Relaxed structures from a DFT study of these cases:
- the Al-Si pair (Al on Cu's site and Si on Cu's site) in Cu (Fm-3m); 108-site supercell
- Al on Cu's site in Cu (Fm-3m); 108-site supercell
- Si on Cu's site in Cu (Fm-3m); 108-site supercell

They can include metastable forms, forms that only their symmetry keeps from distorting, and reference structures, such as a clean host or a free molecule. Many lattices were held, and may come from another functional. Learned potentials proposed many of the starting structures, and made any amorphous part.

A supercell with Si in place of Cu (107 Cu and 1 Si atoms), relaxed in r2SCAN:
108
Lattice="0 0 10.7158 10.7158 0 0 0 10.7158 0" pbc="T T T"
Cu 0.022 0 0
Cu 3.55 0 0
Si 7.144 0 0
Cu 1.786 1.795 0
Cu 5.364 1.78 0
Cu 8.924 1.78 0
Cu 3.574 3.57 0
Cu 7.144 3.594 0
Cu 10.714 3.57 0
Cu 1.786 5.358 0
Cu 5.349 5.358 0
Cu 8.939 5.358 0
Cu 3.574 7.146 0
Cu 7.144 7.122 0
Cu 10.714 7.146 0
Cu 1.786 8.921 0
Cu 5.364 8.936 0
Cu 8.924 8.936 0
Cu 1.786 0 1.795
Cu 5.364 0 1.78
Cu 8.924 0 1.78
Cu 3.573 1.788 1.788
Cu 7.144 1.78 1.78
Cu 10.714 1.788 1.788
Cu 1.786 3.574 1.787
Cu 5.356 3.571 1.788
Cu 8.932 3.571 1.788
Cu 0.002 5.358 1.787
Cu 3.57 5.358 1.787
Cu 7.144 5.358 1.795
Cu 1.786 7.142 1.787
Cu 5.356 7.145 1.788
Cu 8.932 7.145 1.788
Cu 3.573 8.928 1.788
Cu 7.144 8.936 1.78
Cu 10.714 8.928 1.788
Cu 3.574 0 3.57
Cu 7.144 0 3.594
Cu 10.714 0 3.57
Cu 1.786 1.787 3.574
Cu 5.356 1.788 3.571
Cu 8.932 1.788 3.571
Cu 0.003 3.575 3.575
Cu 3.569 3.575 3.575
Cu 7.144 3.57 3.57
Cu 1.786 5.358 3.574
Cu 5.356 5.358 3.574
Cu 8.931 5.358 3.574
Cu 0.003 7.141 3.575
Cu 3.569 7.141 3.575
Cu 7.144 7.146 3.57
Cu 1.786 8.928 3.574
Cu 5.356 8.928 3.571
Cu 8.932 8.928 3.571
Cu 1.786 0 5.358
Cu 5.349 0 5.358
Cu 8.939 0 5.358
Cu 0.002 1.787 5.358
Cu 3.57 1.787 5.358
Cu 7.144 1.795 5.358
Cu 1.786 3.574 5.358
Cu 5.356 3.574 5.358
Cu 8.931 3.574 5.358
Cu 0.002 5.358 5.358
Cu 3.57 5.358 5.358
Cu 7.144 5.358 5.358
Cu 1.786 7.142 5.358
Cu 5.356 7.142 5.358
Cu 8.931 7.142 5.358
Cu 0.002 8.928 5.358
Cu 3.57 8.928 5.358
Cu 7.144 8.921 5.358
Cu 3.574 0 7.146
Cu 7.144 0 7.122
Cu 10.714 0 7.146
Cu 1.786 1.787 7.142
Cu 5.356 1.788 7.145
Cu 8.932 1.788 7.145
Cu 0.003 3.575 7.141
Cu 3.569 3.575 7.141
Cu 7.144 3.57 7.146
Cu 1.786 5.358 7.142
Cu 5.356 5.358 7.142
Cu 8.931 5.358 7.142
Cu 0.003 7.141 7.141
Cu 3.569 7.141 7.141
Cu 7.144 7.146 7.146
Cu 1.786 8.928 7.142
Cu 5.356 8.928 7.145
Cu 8.932 8.928 7.145
Cu 1.786 0 8.921
Cu 5.364 0 8.936
Cu 8.924 0 8.936
Cu 3.573 1.788 8.928
Cu 7.144 1.78 8.936
Cu 10.714 1.788 8.928
Cu 1.786 3.574 8.928
Cu 5.356 3.571 8.928
Cu 8.932 3.571 8.928
Cu 0.002 5.358 8.928
Cu 3.57 5.358 8.928
Cu 7.144 5.358 8.921
Cu 1.786 7.142 8.928
Cu 5.356 7.145 8.928
Cu 8.932 7.145 8.928
Cu 3.573 8.928 8.928
Cu 7.144 8.936 8.936
Cu 10.714 8.928 8.928

A supercell with Al in place of Cu and Si in place of Cu (1 Al, 106 Cu and 1 Si atoms), relaxed in r2SCAN:
108
Lattice="0 0 10.7158 10.7158 0 0 0 10.7158 0" pbc="T T T"
Cu 3.563 0.011 0
Al 7.09 0.054 0
Cu 1.786 1.789 0
Cu 5.326 1.818 0
Cu 8.938 1.821 0
Cu 0.016 3.576 0
Cu 3.56 3.584 0
Cu 7.133 3.581 0
Cu 8.936 5.33 0
Cu 1.789 5.355 0
Cu 5.354 5.358 0
Cu 0.015 7.128 0
Cu 3.568 7.128 0
Cu 7.151 7.134 0
Cu 1.814 8.924 0
Cu 5.323 8.921 0
Si 8.997 8.863 0
Cu 0.01 10.708 0
Cu 1.788 0.001 1.794
Cu 5.339 0.005 1.804
Cu 0.003 1.785 1.79
Cu 3.564 1.796 1.798
Cu 7.139 1.804 1.804
Cu 1.787 3.573 1.795
Cu 5.348 3.579 1.798
Cu 8.935 3.577 1.802
Cu 0.009 5.354 1.794
Cu 3.571 5.356 1.795
Cu 7.143 5.356 1.794
Cu 1.79 7.135 1.794
Cu 5.359 7.141 1.79
Cu 8.937 7.138 1.788
Cu 0.006 8.923 1.788
Cu 3.567 8.924 1.802
Cu 7.154 8.926 1.767
Cu 8.934 10.706 1.767
Cu 3.565 0.001 3.583
Cu 7.144 0 3.573
Cu 1.784 1.788 3.58
Cu 5.35 1.794 3.581
Cu 8.932 1.784 3.57
Cu 0.003 3.57 3.579
Cu 3.568 3.576 3.582
Cu 7.143 3.579 3.583
Cu 1.789 5.354 3.58
Cu 5.356 5.36 3.58
Cu 8.934 5.359 3.577
Cu 0.006 7.138 3.576
Cu 3.574 7.141 3.579
Cu 7.146 7.143 3.57
Cu 1.785 8.926 3.577
Cu 5.36 8.927 3.57
Cu 8.931 8.928 3.592
Cu 0.001 10.714 3.57
Cu 1.783 -0.001 5.358
Cu 5.354 0.002 5.358
Cu 8.931 0.007 5.358
Cu -0.001 1.784 5.358
Cu 3.565 1.79 5.358
Cu 7.142 1.79 5.358
Cu 1.785 3.571 5.358
Cu 5.354 3.578 5.358
Cu 8.933 3.571 5.358
Cu 0.004 5.353 5.358
Cu 3.572 5.359 5.358
Cu 7.144 5.361 5.358
Cu 1.79 7.14 5.358
Cu 5.36 7.144 5.358
Cu 8.932 7.135 5.358
Cu 0.008 8.928 5.358
Cu 3.573 8.927 5.358
Cu 7.137 8.928 5.358
Cu 3.565 0.001 7.132
Cu 7.144 0 7.143
Cu 1.784 1.788 7.136
Cu 5.35 1.794 7.134
Cu 8.932 1.784 7.146
Cu 0.003 3.57 7.137
Cu 3.568 3.576 7.134
Cu 7.143 3.579 7.132
Cu 1.789 5.354 7.135
Cu 5.356 5.36 7.136
Cu 8.934 5.359 7.139
Cu 0.006 7.138 7.14
Cu 3.574 7.141 7.137
Cu 7.146 7.143 7.146
Cu 1.785 8.926 7.139
Cu 5.36 8.927 7.146
Cu 8.931 8.928 7.124
Cu 0.001 10.714 7.146
Cu 1.788 0.001 8.922
Cu 5.339 0.005 8.911
Cu 0.003 1.785 8.926
Cu 3.564 1.796 8.918
Cu 7.139 1.804 8.911
Cu 1.787 3.573 8.921
Cu 5.348 3.579 8.918
Cu 8.935 3.577 8.914
Cu 0.009 5.354 8.921
Cu 3.571 5.356 8.921
Cu 7.143 5.356 8.922
Cu 1.79 7.135 8.921
Cu 5.359 7.141 8.926
Cu 8.937 7.138 8.928
Cu 0.006 8.923 8.928
Cu 3.567 8.924 8.914
Cu 7.154 8.926 8.949
Cu 8.934 10.706 8.949

A supercell with Al in place of Cu and Si in place of Cu (1 Al, 106 Cu and 1 Si atoms), relaxed in r2SCAN:
108
Lattice="0 0 10.7158 10.7158 0 0 0 10.7158 0" pbc="T T T"
Si 3.557 0 0
Al 7.168 0 0
Cu 10.7 0 0
Cu 1.789 1.786 0
Cu 5.34 1.793 0
Cu 8.943 1.806 0
Cu 0.006 3.577 0
Cu 3.567 3.599 0
Cu 7.144 3.578 0
Cu 1.777 5.358 0
Cu 5.364 5.358 0
Cu 8.935 5.358 0
Cu 0.006 7.139 0
Cu 3.567 7.117 0
Cu 7.144 7.138 0
Cu 1.789 8.93 0
Cu 5.34 8.923 0
Cu 8.943 8.91 0
Cu 1.789 0 1.786
Cu 5.34 0 1.793
Cu 8.943 0 1.806
Cu 0.005 1.794 1.794
Cu 3.568 1.784 1.784
Cu 7.143 1.798 1.798
Cu 1.785 3.574 1.791
Cu 5.356 3.575 1.793
Cu 8.934 3.578 1.792
Cu 0.001 5.358 1.792
Cu 3.57 5.358 1.799
Cu 7.146 5.358 1.793
Cu 1.785 7.141 1.791
Cu 5.356 7.141 1.793
Cu 8.934 7.138 1.792
Cu 0.005 8.922 1.794
Cu 3.568 8.932 1.784
Cu 7.143 8.918 1.798
Cu 0.006 0 3.577
Cu 3.567 0 3.599
Cu 7.144 0 3.578
Cu 1.785 1.791 3.574
Cu 5.356 1.793 3.575
Cu 8.934 1.792 3.578
Cu 0.001 3.578 3.578
Cu 3.569 3.574 3.574
Cu 7.147 3.579 3.579
Cu 1.784 5.358 3.577
Cu 5.358 5.358 3.578
Cu 8.933 5.358 3.578
Cu 0.001 7.138 3.578
Cu 3.569 7.142 3.574
Cu 7.147 7.137 3.579
Cu 1.785 8.924 3.574
Cu 5.356 8.923 3.575
Cu 8.934 8.924 3.578
Cu 1.777 0 5.358
Cu 5.364 0 5.358
Cu 8.935 0 5.358
Cu 0.001 1.792 5.358
Cu 3.57 1.799 5.358
Cu 7.146 1.793 5.358
Cu 1.784 3.577 5.358
Cu 5.358 3.578 5.358
Cu 8.933 3.578 5.358
Cu 0 5.358 5.358
Cu 3.569 5.358 5.358
Cu 7.147 5.358 5.358
Cu 1.784 7.139 5.358
Cu 5.358 7.138 5.358
Cu 8.933 7.138 5.358
Cu 0.001 8.924 5.358
Cu 3.57 8.917 5.358
Cu 7.146 8.923 5.358
Cu 0.006 0 7.139
Cu 3.567 0 7.117
Cu 7.144 0 7.138
Cu 1.785 1.791 7.141
Cu 5.356 1.793 7.141
Cu 8.934 1.792 7.138
Cu 0.001 3.578 7.138
Cu 3.569 3.574 7.142
Cu 7.147 3.579 7.137
Cu 1.784 5.358 7.139
Cu 5.358 5.358 7.138
Cu 8.933 5.358 7.138
Cu 0.001 7.138 7.138
Cu 3.569 7.142 7.142
Cu 7.147 7.137 7.137
Cu 1.785 8.924 7.141
Cu 5.356 8.923 7.141
Cu 8.934 8.924 7.138
Cu 1.789 0 8.93
Cu 5.34 0 8.923
Cu 8.943 0 8.91
Cu 0.005 1.794 8.922
Cu 3.568 1.784 8.932
Cu 7.143 1.798 8.918
Cu 1.785 3.574 8.924
Cu 5.356 3.575 8.923
Cu 8.934 3.578 8.924
Cu 0.001 5.358 8.924
Cu 3.57 5.358 8.917
Cu 7.146 5.358 8.923
Cu 1.785 7.141 8.924
Cu 5.356 7.141 8.923
Cu 8.934 7.138 8.924
Cu 0.005 8.922 8.922
Cu 3.568 8.932 8.932
Cu 7.143 8.918 8.918

A supercell with Al in place of Cu and Si in place of Cu (1 Al, 106 Cu and 1 Si atoms), relaxed in r2SCAN:
108
Lattice="0 0 10.7158 10.7158 0 0 0 10.7158 0" pbc="T T T"
Cu 1.79 1.792 0.002
Cu 8.938 1.795 0.027
Cu 0.009 3.581 0.004
Cu 3.569 3.582 0.001
Cu 7.142 3.584 0.001
Cu 1.79 5.362 0.003
Cu 5.351 5.363 0.002
Cu 8.936 5.362 0.002
Cu 0.01 7.141 0.001
Cu 3.567 7.139 0.002
Cu 7.143 7.139 0.002
Cu 1.791 8.923 0.002
Cu 5.343 8.915 0
Cu 0.012 10.714 0.001
Cu 3.567 10.714 0.002
Al 7.135 10.707 0.001
Cu 0.015 1.79 1.79
Cu 3.572 1.792 1.791
Cu 7.131 1.798 1.797
Cu 1.792 3.579 1.788
Cu 5.351 3.581 1.791
Cu 8.934 3.587 1.79
Cu 0.007 5.364 1.788
Cu 3.57 5.362 1.789
Cu 7.142 5.364 1.792
Cu 1.79 7.142 1.789
Cu 5.351 7.141 1.791
Cu 8.935 7.144 1.791
Cu 0.009 8.923 1.791
Cu 3.569 8.923 1.791
Cu 7.141 8.915 1.798
Cu 1.792 10.714 1.792
Cu 5.343 10.713 1.798
Cu 8.941 10.703 1.797
Cu 8.932 1.788 3.548
Cu 1.787 1.789 3.574
Cu 5.355 1.791 3.578
Cu 0.006 3.578 3.571
Cu 3.57 3.578 3.573
Cu 7.14 3.58 3.577
Cu 1.789 5.361 3.571
Cu 5.352 5.361 3.574
Cu 8.933 5.359 3.574
Cu 0.006 7.142 3.573
Cu 3.568 7.14 3.575
Cu 7.141 7.139 3.577
Cu 1.789 8.924 3.574
Cu 5.35 8.922 3.575
Cu 8.935 8.927 3.578
Cu 0.008 10.712 3.577
Cu 3.567 10.713 3.577
Cu 7.141 10.713 3.579
Cu 3.567 1.789 5.349
Cu 8.933 7.139 5.349
Cu 8.932 0.005 5.364
Cu 7.149 1.788 5.364
Cu 10.713 1.787 5.354
Cu 1.782 3.575 5.355
Cu 5.357 3.576 5.357
Cu 8.931 3.569 5.354
Cu 0.003 5.354 5.355
Cu 3.568 5.359 5.356
Cu 7.142 5.356 5.356
Cu 1.787 7.14 5.356
Cu 5.352 7.139 5.357
Cu 0.004 8.929 5.357
Cu 3.567 8.924 5.357
Cu 7.141 8.926 5.357
Cu 1.784 10.714 5.356
Cu 5.354 10.713 5.357
Cu 7.149 0.005 7.139
Cu 10.713 0.008 7.138
Cu 1.805 1.789 7.141
Cu 5.33 1.79 7.14
Si 8.943 1.799 7.139
Cu 3.567 3.584 7.14
Cu 7.152 3.569 7.138
Cu 10.708 3.564 7.142
Cu 1.781 5.353 7.14
Cu 5.357 5.354 7.139
Cu 8.932 5.377 7.141
Cu 0.012 7.139 7.14
Cu 3.566 7.138 7.139
Cu 7.134 7.136 7.137
Cu 1.783 8.929 7.139
Cu 5.353 8.925 7.14
Cu 8.934 8.902 7.14
Cu 3.565 10.706 7.137
Cu 8.942 0.005 8.912
Cu 0.001 1.79 8.931
Cu 3.567 1.792 8.935
Cu 7.149 1.799 8.912
Cu 1.784 3.578 8.929
Cu 5.356 3.58 8.926
Cu 8.934 3.573 8.931
Cu 0.006 5.356 8.929
Cu 3.568 5.36 8.927
Cu 7.142 5.359 8.926
Cu 1.788 7.14 8.927
Cu 5.35 7.139 8.925
Cu 8.936 7.139 8.935
Cu 0.008 8.928 8.926
Cu 3.567 8.921 8.925
Cu 7.142 8.916 8.918
Cu 1.787 10.714 8.926
Cu 5.344 10.714 8.918
Cu 5.35 1.801 10.714
Cu 8.944 8.922 10.714
